Crystal record: Nb2NPO (P2/m)

Nb2NPO was built from V2NPO (P2/m; itself a randomly generated crystal) by replacing V by Nb.

Method
PBEsol: plane-wave DFT (VASP), gave the structure
PET-OMAD-S: machine-learned potential, relaxed for itself
r2SCAN: meta-GGA DFT (VASP), at the PBEsol geometry

Computing times, on virtual CPUs of a shared server
Method | k-points | One run
PBEsol (VASP) | 8×15×7 | 3.7 min on 2 CPUs
r2SCAN (VASP) | 8×15×7 | 6 min on 4 CPUs
PET-OMAD-S | n/a | under 1 s on 1 CPU
One run is the wall time to compute the 5-atom cell from scratch, at fixed geometry with those k-points, plus any analysis of its bands, orbitals and charges, which differs between methods.

A machine-learned potential finds that this structure, once disturbed, distorts and gains at least 23 meV per atom. The density of states is a broadened average over interpolated bands, and can be 20% or more from the value at the Fermi level itself. The formation energy's elemental references include orthorhombic P.

Structure
The crystal is monoclinic (P2/m). Its primitive cell in fractional coordinates:
a, b, c = 5.368, 2.821, 6.282 Å; α, β, γ = 90°, 114.48°, 90°
N 0 0 0.5
O 0.5 0 0.5
P 0 0 0
Nb 0.826 0.5 0.6327
Nb 0.174 0.5 0.3673

Properties
Property | Method and value
Formation energy (eV/atom) | PBEsol gives −1.081
Volume per atom (Å³) | PBEsol gives 17.32, PET-OMAD-S gives 17.23
Bulk modulus (GPa) | PET-OMAD-S gives 149
Density of states at E_F (states/eV per atom) | PBEsol gives 0.52, r2SCAN gives 0.45

It has no band gap in PBEsol, and the states at the Fermi level are mainly Nb d.

Stability
At 0 K, PET-OMAD-S finds it unstable, with imaginary vibration at the zone centre (down to 60i cm⁻¹).